Relaxed crystal structures

CuCd2InS4 (I-42m), relaxed in r2SCANh:
{"group": "I-42m", "cell": {"a": 5.677, "c": 11.498}, "sites": [["Cu", "2a", 0, 0, 0], ["Cd", "4d", 0, 0.5, 0.25], ["In", "2b", 0, 0, 0.5], ["S", "8i", 0.239, 0.239, 0.1156]]}

Cu8Cd15BeIn8S32 (P-4), relaxed in r2SCANh:
{"group": "P-4", "cell": {"a": 11.308, "c": 11.395}, "sites": [["Be", "1a", 0, 0, 0], ["Cd", "1b", 0, 0, 0.5], ["Cd", "1c", 0.5, 0.5, 0], ["Cd", "1d", 0.5, 0.5, 0.5], ["Cd", "2g", 0, 0.5, 0.0015], ["Cd", "2g", 0, 0.5, 0.4981], ["Cd", "4h", 0.2462, 0.2442, 0.0014], ["Cd", "4h", 0.2497, 0.2484, 0.4991], ["Cu", "4h", 0.243, 0.0028, 0.2405], ["Cu", "4h", 0.2496, 0.498, 0.2506], ["In", "4h", -0.0016, 0.2425, 0.2435], ["In", "4h", 0.5005, 0.2487, 0.2496], ["S", "4h", 0.1128, 0.1038, 0.1149], ["S", "4h", 0.6313, 0.1188, 0.1328], ["S", "4h", 0.1314, 0.6195, 0.135], ["S", "4h", 0.6323, 0.6222, 0.1332], ["S", "4h", 0.3671, 0.1168, 0.3624], ["S", "4h", 0.8682, 0.117, 0.3647], ["S", "4h", 0.3686, 0.6197, 0.3657], ["S", "4h", 0.872, 0.6246, 0.3617]]}

Cu8MgCd15In7BS32 (P1), relaxed in r2SCANh:
{"group": "P1", "cell": {"a": 11.277, "b": 11.299, "c": 11.34, "alpha": 89.94, "beta": 90.03, "gamma": 90.01}, "sites": [["B", "1a", 0.0025, 0.0001, 0.0001], ["Mg", "1a", -0.0029, 0.2413, 0.2437], ["Cd", "1a", -0.003, 0.0029, 0.4975], ["Cd", "1a", 0.5002, 0.4988, 0.0006], ["Cd", "1a", 0.4995, 0.4994, 0.5001], ["Cd", "1a", -0.0031, 0.4974, 0.006], ["Cd", "1a", 0.5, 0.0006, 0.998], ["Cd", "1a", 0.002, 0.4975, 0.4956], ["Cd", "1a", 0.5002, 0.0012, 0.5012], ["Cd", "1a", 0.2427, 0.2409, 0.0019], ["Cd", "1a", 0.754, 0.7555, -0.0005], ["Cd", "1a", 0.2438, 0.7534, 1.0003], ["Cd", "1a", 0.7604, 0.2493, 1.0052], ["Cd", "1a", 0.2472, 0.2517, 0.4961], ["Cd", "1a", 0.7504, 0.7526, 0.4985], ["Cd", "1a", 0.2477, 0.7496, 0.5018], ["Cd", "1a", 0.7549, 0.2472, 0.4978], ["Cu", "1a", 0.2375, 0.0018, 0.2345], ["Cu", "1a", 0.7611, 1.0022, 0.2379], ["Cu", "1a", 0.0007, 0.7587, 0.7634], ["Cu", "1a", 0.9998, 0.2411, 0.7629], ["Cu", "1a", 0.2485, 0.4959, 0.2533], ["Cu", "1a", 0.7511, 0.5012, 0.2499], ["Cu", "1a", 0.4977, 0.7496, 0.7485], ["Cu", "1a", 0.5032, 0.2503, 0.7495], ["In", "1a", 0.0048, 0.7588, 0.2432], ["In", "1a", 0.2414, 0.0048, 0.7569], ["In", "1a", 0.759, 0.9963, 0.7572], ["In", "1a", 0.4996, 0.2484, 0.2501], ["In", "1a", 0.4999, 0.7523, 0.2503], ["In", "1a", 0.2476, 0.4994, 0.7504], ["In", "1a", 0.752, 0.499, 0.7502], ["S", "1a", 0.1015, 0.0955, 0.1044], ["S", "1a", 0.8958, 0.9034, 0.1039], ["S", "1a", 0.0963, 0.8942, 0.8939], ["S", "1a", 0.9042, 0.1041, 0.8954], ["S", "1a", 0.6307, 0.1189, 0.1316], ["S", "1a", 0.3687, 0.8818, 0.1318], ["S", "1a", 0.1182, 0.3697, 0.8692], ["S", "1a", 0.8817, 0.63, 0.8684], ["S", "1a", 0.132, 0.6193, 0.1353], ["S", "1a", 0.8714, 0.3793, 0.1399], ["S", "1a", 0.6189, 0.8686, 0.8648], ["S", "1a", 0.3804, 0.1323, 0.8652], ["S", "1a", 0.6329, 0.6238, 0.1331], ["S", "1a", 0.3653, 0.3762, 0.1325], ["S", "1a", 0.6244, 0.3655, 0.8685], ["S", "1a", 0.3769, 0.633, 0.8672], ["S", "1a", 0.3639, 0.1154, 0.3603], ["S", "1a", 0.635, 0.8854, 0.3602], ["S", "1a", 0.1146, 0.6346, 0.6398], ["S", "1a", 0.8843, 0.3648, 0.6392], ["S", "1a", 0.8704, 0.1183, 0.3623], ["S", "1a", 0.1323, 0.8844, 0.3654], ["S", "1a", 0.1159, 0.132, 0.6351], ["S", "1a", 0.8847, 0.8683, 0.6357], ["S", "1a", 0.3686, 0.6204, 0.3657], ["S", "1a", 0.6308, 0.3802, 0.366], ["S", "1a", 0.6203, 0.6312, 0.6342], ["S", "1a", 0.3798, 0.3681, 0.635], ["S", "1a", 0.8724, 0.6273, 0.36], ["S", "1a", 0.1252, 0.3733, 0.3594], ["S", "1a", 0.6267, 0.1279, 0.64], ["S", "1a", 0.3738, 0.8731, 0.6399]]}

Cu8Cd15ZnIn7BS32 (P1), relaxed in r2SCANh:
{"group": "P1", "cell": {"a": 11.28, "b": 11.277, "c": 11.312, "alpha": 90.03, "beta": 90.03, "gamma": 90.03}, "sites": [["B", "1a", 0.0017, 0.0024, 0.0028], ["Zn", "1a", 0.9927, 0.2432, 0.2446], ["Cd", "1a", 0.9977, 0.0046, 0.4952], ["Cd", "1a", 0.5003, 0.4987, 0], ["Cd", "1a", 0.4996, 0.4991, 0.5002], ["Cd", "1a", 0.9976, 0.496, 0.0069], ["Cd", "1a", 0.4994, 0.0006, 0.9973], ["Cd", "1a", 0.0026, 0.495, 0.4926], ["Cd", "1a", 0.5001, 0.0012, 0.5017], ["Cd", "1a", 0.2407, 0.2404, 0.0049], ["Cd", "1a", 0.7542, 0.7556, -0.0006], ["Cd", "1a", 0.2436, 0.7537, 0.0003], ["Cd", "1a", 0.7601, 0.2489, 0.0061], ["Cd", "1a", 0.2456, 0.2507, 0.4937], ["Cd", "1a", 0.7514, 0.7523, 0.4989], ["Cd", "1a", 0.2477, 0.7493, 0.5019], ["Cd", "1a", 0.7562, 0.247, 0.4962], ["Cu", "1a", 0.2364, 0.0032, 0.2333], ["Cu", "1a", 0.7611, 0.0022, 0.2389], ["Cu", "1a", 0.001, 0.7588, 0.7631], ["Cu", "1a", -0.0006, 0.2413, 0.7632], ["Cu", "1a", 0.2468, 0.4937, 0.2533], ["Cu", "1a", 0.7527, 0.4997, 0.2493], ["Cu", "1a", 0.4977, 0.7497, 0.7484], ["Cu", "1a", 0.503, 0.2502, 0.7489], ["In", "1a", 0.005, 0.7591, 0.2429], ["In", "1a", 0.241, 0.0057, 0.7574], ["In", "1a", 0.76, 0.9967, 0.7571], ["In", "1a", 0.4997, 0.2482, 0.25], ["In", "1a", 0.4999, 0.7517, 0.2503], ["In", "1a", 0.2476, 0.4988, 0.7499], ["In", "1a", 0.7529, 0.4991, 0.75], ["S", "1a", 0.0979, 0.0995, 0.1093], ["S", "1a", 0.8953, 0.9039, 0.1048], ["S", "1a", 0.0964, 0.8962, 0.8959], ["S", "1a", 0.9042, 0.1052, 0.8961], ["S", "1a", 0.6305, 0.1183, 0.1318], ["S", "1a", 0.3687, 0.882, 0.1322], ["S", "1a", 0.1188, 0.3692, 0.8694], ["S", "1a", 0.8828, 0.6297, 0.8691], ["S", "1a", 0.1322, 0.6191, 0.1354], ["S", "1a", 0.8743, 0.3759, 0.142], ["S", "1a", 0.6195, 0.8688, 0.8643], ["S", "1a", 0.3797, 0.1337, 0.8661], ["S", "1a", 0.6339, 0.623, 0.1331], ["S", "1a", 0.3661, 0.3763, 0.1325], ["S", "1a", 0.6251, 0.3653, 0.8682], ["S", "1a", 0.3768, 0.6331, 0.8668], ["S", "1a", 0.3645, 0.1147, 0.36], ["S", "1a", 0.6356, 0.8852, 0.3606], ["S", "1a", 0.1142, 0.6331, 0.6385], ["S", "1a", 0.8849, 0.3646, 0.6386], ["S", "1a", 0.8739, 0.1216, 0.3578], ["S", "1a", 0.1331, 0.8844, 0.3651], ["S", "1a", 0.1157, 0.1325, 0.635], ["S", "1a", 0.8862, 0.8694, 0.6348], ["S", "1a", 0.3679, 0.6192, 0.3654], ["S", "1a", 0.6313, 0.3802, 0.3657], ["S", "1a", 0.6207, 0.6312, 0.6343], ["S", "1a", 0.3789, 0.367, 0.6334], ["S", "1a", 0.8729, 0.627, 0.3596], ["S", "1a", 0.1215, 0.3674, 0.3535], ["S", "1a", 0.6279, 0.1283, 0.6393], ["S", "1a", 0.3735, 0.8733, 0.6404]]}

Cu8HgCd15In7BS32 (P1), relaxed in r2SCANh:
{"group": "P1", "cell": {"a": 11.284, "b": 11.333, "c": 11.348, "alpha": 89.91, "beta": 90, "gamma": 89.94}, "sites": [["B", "1a", 0.0037, -0.0007, 0], ["Hg", "1a", 0.9928, 0.251, 0.2556], ["Cd", "1a", 0.9988, 0.0012, 0.4987], ["Cd", "1a", 0.5003, 0.4979, 0.0005], ["Cd", "1a", 0.5004, 0.4994, 0.4999], ["Cd", "1a", 0.9993, 0.4998, 0.0031], ["Cd", "1a", 0.4998, 0.0016, 0.9972], ["Cd", "1a", 0.0015, 0.5013, 0.4996], ["Cd", "1a", 0.4997, 0.0015, 0.501], ["Cd", "1a", 0.2395, 0.2398, 0.0034], ["Cd", "1a", 0.7541, 0.7553, -0.001], ["Cd", "1a", 0.2445, 0.7544, -0.0004], ["Cd", "1a", 0.7613, 0.2473, 0.0041], ["Cd", "1a", 0.2496, 0.2503, 0.498], ["Cd", "1a", 0.7501, 0.7527, 0.4987], ["Cd", "1a", 0.2484, 0.7501, 0.5023], ["Cd", "1a", 0.7526, 0.2468, 0.4997], ["Cu", "1a", 0.237, -0.0001, 0.2338], ["Cu", "1a", 0.7593, -0.0017, 0.2353], ["Cu", "1a", 0.001, 0.7595, 0.7634], ["Cu", "1a", -0.0002, 0.2416, 0.7622], ["Cu", "1a", 0.2532, 0.4999, 0.2512], ["Cu", "1a", 0.7483, 0.5042, 0.2504], ["Cu", "1a", 0.4978, 0.75, 0.7487], ["Cu", "1a", 0.5029, 0.2502, 0.7505], ["In", "1a", 0.0047, 0.7583, 0.2429], ["In", "1a", 0.2416, 0.0051, 0.7576], ["In", "1a", 0.7593, 0.996, 0.7575], ["In", "1a", 0.4993, 0.2481, 0.2496], ["In", "1a", 0.4997, 0.7534, 0.2497], ["In", "1a", 0.249, 0.4995, 0.7507], ["In", "1a", 0.7513, 0.4989, 0.7505], ["S", "1a", 0.1025, 0.092, 0.1032], ["S", "1a", 0.8959, 0.9023, 0.1035], ["S", "1a", 0.0963, 0.8932, 0.8924], ["S", "1a", 0.9049, 0.1036, 0.895], ["S", "1a", 0.6308, 0.119, 0.1312], ["S", "1a", 0.3692, 0.8822, 0.131], ["S", "1a", 0.1186, 0.3697, 0.8682], ["S", "1a", 0.881, 0.6307, 0.8666], ["S", "1a", 0.1328, 0.6199, 0.1345], ["S", "1a", 0.8652, 0.3875, 0.1334], ["S", "1a", 0.6188, 0.8689, 0.8648], ["S", "1a", 0.3794, 0.1333, 0.8656], ["S", "1a", 0.6316, 0.6248, 0.1323], ["S", "1a", 0.365, 0.3754, 0.1318], ["S", "1a", 0.6244, 0.3651, 0.8683], ["S", "1a", 0.3777, 0.633, 0.8675], ["S", "1a", 0.3635, 0.1152, 0.3595], ["S", "1a", 0.6344, 0.8849, 0.3604], ["S", "1a", 0.1163, 0.6363, 0.6417], ["S", "1a", 0.8836, 0.3649, 0.6386], ["S", "1a", 0.8636, 0.1106, 0.3663], ["S", "1a", 0.1323, 0.8834, 0.3651], ["S", "1a", 0.1161, 0.132, 0.6348], ["S", "1a", 0.8842, 0.8678, 0.6358], ["S", "1a", 0.3702, 0.622, 0.3664], ["S", "1a", 0.631, 0.3795, 0.3655], ["S", "1a", 0.6202, 0.6312, 0.6342], ["S", "1a", 0.3813, 0.3686, 0.6355], ["S", "1a", 0.8722, 0.6272, 0.3604], ["S", "1a", 0.1338, 0.3834, 0.366], ["S", "1a", 0.6254, 0.1271, 0.6413], ["S", "1a", 0.374, 0.8737, 0.6403]]}

Cu8HgCd15In7BS32 (P1), relaxed in HSE06:
{"group": "P1", "cell": {"a": 11.357, "b": 11.405, "c": 11.43, "alpha": 90.19, "beta": 90.33, "gamma": 89.95}, "sites": [["B", "1a", 0.0035, 0.9936, -0.0005], ["Hg", "1a", 0.9942, 0.2441, 0.2461], ["Cd", "1a", 0.9958, -0.0006, 0.4985], ["Cd", "1a", 0.5018, 0.4966, 0.0004], ["Cd", "1a", 0.4997, 0.4994, 0.4999], ["Cd", "1a", 0.9969, 0.5002, 0.0032], ["Cd", "1a", 0.4977, -0.0004, 0.9971], ["Cd", "1a", 0.0031, 0.5056, 0.4904], ["Cd", "1a", 0.4945, 0.0041, 0.5092], ["Cd", "1a", 0.2384, 0.2386, 0.0005], ["Cd", "1a", 0.7558, 0.7571, 1.0001], ["Cd", "1a", 0.2441, 0.7529, -0.0003], ["Cd", "1a", 0.7641, 0.2416, 0.0045], ["Cd", "1a", 0.2493, 0.2526, 0.4963], ["Cd", "1a", 0.7514, 0.7496, 0.5006], ["Cd", "1a", 0.2491, 0.7508, 0.5022], ["Cd", "1a", 0.7497, 0.2469, 0.4993], ["Cu", "1a", 0.2381, -0.0018, 0.2361], ["Cu", "1a", 0.7191, 1.0201, 0.2724], ["Cu", "1a", 0.001, 0.7561, 0.7604], ["Cu", "1a", 0.0219, 0.2795, 0.7251], ["Cu", "1a", 0.251, 0.4974, 0.251], ["Cu", "1a", 0.748, 0.5033, 0.248], ["Cu", "1a", 0.4973, 0.7508, 0.7499], ["Cu", "1a", 0.5041, 0.2512, 0.7515], ["In", "1a", 0.0072, 0.7599, 0.2403], ["In", "1a", 0.2389, 0.0071, 0.7586], ["In", "1a", 0.7608, 0.9942, 0.7608], ["In", "1a", 0.4955, 0.251, 0.2497], ["In", "1a", 0.4965, 0.7506, 0.2496], ["In", "1a", 0.2518, 0.5022, 0.7496], ["In", "1a", 0.7497, 0.5011, 0.7518], ["S", "1a", 0.104, 0.09, 0.1012], ["S", "1a", 0.9031, 0.8985, 0.1008], ["S", "1a", 0.0993, 0.8929, 0.8913], ["S", "1a", 0.905, 0.0958, 0.8994], ["S", "1a", 0.6248, 0.1226, 0.1306], ["S", "1a", 0.3695, 0.8806, 0.131], ["S", "1a", 0.1222, 0.3753, 0.8683], ["S", "1a", 0.8802, 0.631, 0.8672], ["S", "1a", 0.1324, 0.6198, 0.1333], ["S", "1a", 0.8661, 0.3851, 0.1321], ["S", "1a", 0.6197, 0.8695, 0.8666], ["S", "1a", 0.379, 0.1326, 0.8658], ["S", "1a", 0.6308, 0.6273, 0.1314], ["S", "1a", 0.3643, 0.3752, 0.1287], ["S", "1a", 0.6285, 0.3655, 0.87], ["S", "1a", 0.3788, 0.6326, 0.8691], ["S", "1a", 0.3656, 0.1177, 0.362], ["S", "1a", 0.6225, 0.8792, 0.3727], ["S", "1a", 0.1185, 0.6342, 0.6383], ["S", "1a", 0.8785, 0.3772, 0.6275], ["S", "1a", 0.8645, 0.1142, 0.3683], ["S", "1a", 0.1318, 0.8833, 0.3671], ["S", "1a", 0.1172, 0.132, 0.6308], ["S", "1a", 0.8833, 0.868, 0.6358], ["S", "1a", 0.369, 0.6212, 0.367], ["S", "1a", 0.6288, 0.3799, 0.3652], ["S", "1a", 0.6195, 0.6309, 0.6343], ["S", "1a", 0.3811, 0.3698, 0.635], ["S", "1a", 0.8731, 0.632, 0.3568], ["S", "1a", 0.1305, 0.379, 0.3628], ["S", "1a", 0.6291, 0.1264, 0.6435], ["S", "1a", 0.3699, 0.8753, 0.643]]}

Cu8Cd15In8BPS31 (P1), relaxed in r2SCANh:
{"group": "P1", "cell": {"a": 11.298, "b": 11.304, "c": 11.352, "alpha": 90.1, "beta": 90.08, "gamma": 90.07}, "sites": [["B", "1a", 0.0031, 0.0008, 0.0018], ["P", "1a", 0.1111, 0.0918, 0.1062], ["Cd", "1a", -0.001, 0.0008, 0.4986], ["Cd", "1a", 0.4998, 0.4989, -0.0003], ["Cd", "1a", 0.4996, 0.4996, 0.5], ["Cd", "1a", -0.0006, 0.4974, 0.0034], ["Cd", "1a", 0.4981, 0.0011, 0.9977], ["Cd", "1a", 0.0002, 0.499, 0.4971], ["Cd", "1a", 0.5, 0.0004, 0.5016], ["Cd", "1a", 0.2399, 0.2376, 0.0029], ["Cd", "1a", 0.7536, 0.7559, 0], ["Cd", "1a", 0.2434, 0.7545, 0.0006], ["Cd", "1a", 0.7584, 0.2469, 0.0022], ["Cd", "1a", 0.2484, 0.2483, 0.4964], ["Cd", "1a", 0.7505, 0.7521, 0.4989], ["Cd", "1a", 0.249, 0.7486, 0.5029], ["Cd", "1a", 0.7519, 0.25, 0.5011], ["Cu", "1a", 0.2356, -0.0003, 0.2325], ["Cu", "1a", 0.7603, 1, 0.2376], ["Cu", "1a", 0.0009, 0.7585, 0.7632], ["Cu", "1a", 1.0004, 0.2411, 0.7639], ["Cu", "1a", 0.2495, 0.4946, 0.2512], ["Cu", "1a", 0.7496, 0.5025, 0.2526], ["Cu", "1a", 0.4976, 0.7503, 0.749], ["Cu", "1a", 0.5039, 0.2508, 0.7475], ["In", "1a", 0.0008, 0.234, 0.235], ["In", "1a", 0.0049, 0.7596, 0.2425], ["In", "1a", 0.242, 0.0055, 0.7591], ["In", "1a", 0.7594, 0.9961, 0.7582], ["In", "1a", 0.4985, 0.2482, 0.2491], ["In", "1a", 0.501, 0.7501, 0.2499], ["In", "1a", 0.2485, 0.5, 0.7498], ["In", "1a", 0.7522, 0.4999, 0.7503], ["S", "1a", 0.8948, 0.9024, 0.1046], ["S", "1a", 0.096, 0.8935, 0.8932], ["S", "1a", 0.9041, 0.1041, 0.8953], ["S", "1a", 0.6309, 0.1186, 0.132], ["S", "1a", 0.3709, 0.8797, 0.1331], ["S", "1a", 0.12, 0.3708, 0.8675], ["S", "1a", 0.8817, 0.6303, 0.8688], ["S", "1a", 0.1319, 0.619, 0.1355], ["S", "1a", 0.868, 0.3817, 0.1383], ["S", "1a", 0.619, 0.8687, 0.8654], ["S", "1a", 0.3828, 0.1341, 0.8635], ["S", "1a", 0.6341, 0.6222, 0.1326], ["S", "1a", 0.3667, 0.3763, 0.131], ["S", "1a", 0.6246, 0.3661, 0.8673], ["S", "1a", 0.377, 0.6337, 0.8672], ["S", "1a", 0.3653, 0.1142, 0.3605], ["S", "1a", 0.6352, 0.8842, 0.3608], ["S", "1a", 0.1151, 0.6344, 0.6395], ["S", "1a", 0.8846, 0.3652, 0.6398], ["S", "1a", 0.8671, 0.1176, 0.3658], ["S", "1a", 0.1332, 0.8822, 0.3673], ["S", "1a", 0.1161, 0.1318, 0.6357], ["S", "1a", 0.8844, 0.868, 0.6358], ["S", "1a", 0.3686, 0.6193, 0.3656], ["S", "1a", 0.6305, 0.3798, 0.366], ["S", "1a", 0.6203, 0.6313, 0.6345], ["S", "1a", 0.3797, 0.3682, 0.6336], ["S", "1a", 0.8731, 0.6273, 0.3602], ["S", "1a", 0.1249, 0.3732, 0.3599], ["S", "1a", 0.6272, 0.1266, 0.64], ["S", "1a", 0.3739, 0.8734, 0.6407]]}

CaCu8Cd15In7BS32 (P1), relaxed in r2SCANh:
{"group": "P1", "cell": {"a": 11.25, "b": 11.353, "c": 11.417, "alpha": 89.61, "beta": 90.05, "gamma": 89.96}, "sites": [["B", "1a", 0.0054, 0.9947, 0.9942], ["Ca", "1a", 1.0164, 0.2412, 0.2476], ["Cd", "1a", 0.9957, 0.0001, 0.5008], ["Cd", "1a", 0.5001, 0.498, 0.0025], ["Cd", "1a", 0.499, 0.5, 0.4998], ["Cd", "1a", 0.9963, 0.4998, 0.0042], ["Cd", "1a", 0.5014, 0.0005, 0.9985], ["Cd", "1a", -0.0011, 0.5057, 0.5046], ["Cd", "1a", 0.5, 0.0018, 0.5001], ["Cd", "1a", 0.2459, 0.2404, -0.0067], ["Cd", "1a", 0.7543, 0.7551, 0.9991], ["Cd", "1a", 0.2448, 0.7537, 0.0006], ["Cd", "1a", 0.7639, 0.2481, 0.0061], ["Cd", "1a", 0.2524, 0.2535, 0.5044], ["Cd", "1a", 0.7483, 0.7532, 0.4984], ["Cd", "1a", 0.2485, 0.7499, 0.5004], ["Cd", "1a", 0.7525, 0.2484, 0.4996], ["Cu", "1a", 0.2393, -0.0012, 0.2357], ["Cu", "1a", 0.7615, 1.0027, 0.2368], ["Cu", "1a", -0.0006, 0.7577, 0.7629], ["Cu", "1a", 0.0004, 0.2418, 0.761], ["Cu", "1a", 0.2518, 0.4997, 0.2517], ["Cu", "1a", 0.7488, 0.5031, 0.2511], ["Cu", "1a", 0.4978, 0.7497, 0.7489], ["Cu", "1a", 0.5067, 0.2499, 0.7517], ["In", "1a", 0.0041, 0.7581, 0.243], ["In", "1a", 0.2418, 0.002, 0.7557], ["In", "1a", 0.7582, 0.9959, 0.7568], ["In", "1a", 0.4984, 0.2482, 0.2496], ["In", "1a", 0.5015, 0.7537, 0.25], ["In", "1a", 0.249, 0.5013, 0.7512], ["In", "1a", 0.7491, 0.4985, 0.7517], ["S", "1a", 0.1114, 0.0845, 0.0914], ["S", "1a", 0.8968, 0.9024, 0.1018], ["S", "1a", 0.0956, 0.8885, 0.8887], ["S", "1a", 0.9052, 0.102, 0.8935], ["S", "1a", 0.6303, 0.1198, 0.1316], ["S", "1a", 0.3697, 0.8813, 0.1312], ["S", "1a", 0.117, 0.3712, 0.8678], ["S", "1a", 0.8794, 0.63, 0.8668], ["S", "1a", 0.1316, 0.6197, 0.1349], ["S", "1a", 0.8672, 0.3856, 0.1371], ["S", "1a", 0.6184, 0.8684, 0.865], ["S", "1a", 0.3825, 0.129, 0.8618], ["S", "1a", 0.6318, 0.6248, 0.1328], ["S", "1a", 0.3617, 0.3744, 0.1317], ["S", "1a", 0.6243, 0.3645, 0.8716], ["S", "1a", 0.3779, 0.6332, 0.8688], ["S", "1a", 0.3607, 0.1172, 0.3609], ["S", "1a", 0.6344, 0.8865, 0.3597], ["S", "1a", 0.1169, 0.6392, 0.6432], ["S", "1a", 0.8816, 0.3657, 0.6403], ["S", "1a", 0.8635, 0.1129, 0.3697], ["S", "1a", 0.1303, 0.8844, 0.3652], ["S", "1a", 0.116, 0.1308, 0.6353], ["S", "1a", 0.8819, 0.8662, 0.6367], ["S", "1a", 0.3708, 0.6232, 0.3653], ["S", "1a", 0.6286, 0.38, 0.3655], ["S", "1a", 0.619, 0.631, 0.6343], ["S", "1a", 0.3841, 0.3704, 0.6403], ["S", "1a", 0.8706, 0.6281, 0.3609], ["S", "1a", 0.138, 0.3925, 0.3796], ["S", "1a", 0.6251, 0.1273, 0.6404], ["S", "1a", 0.3746, 0.8726, 0.6384]]}
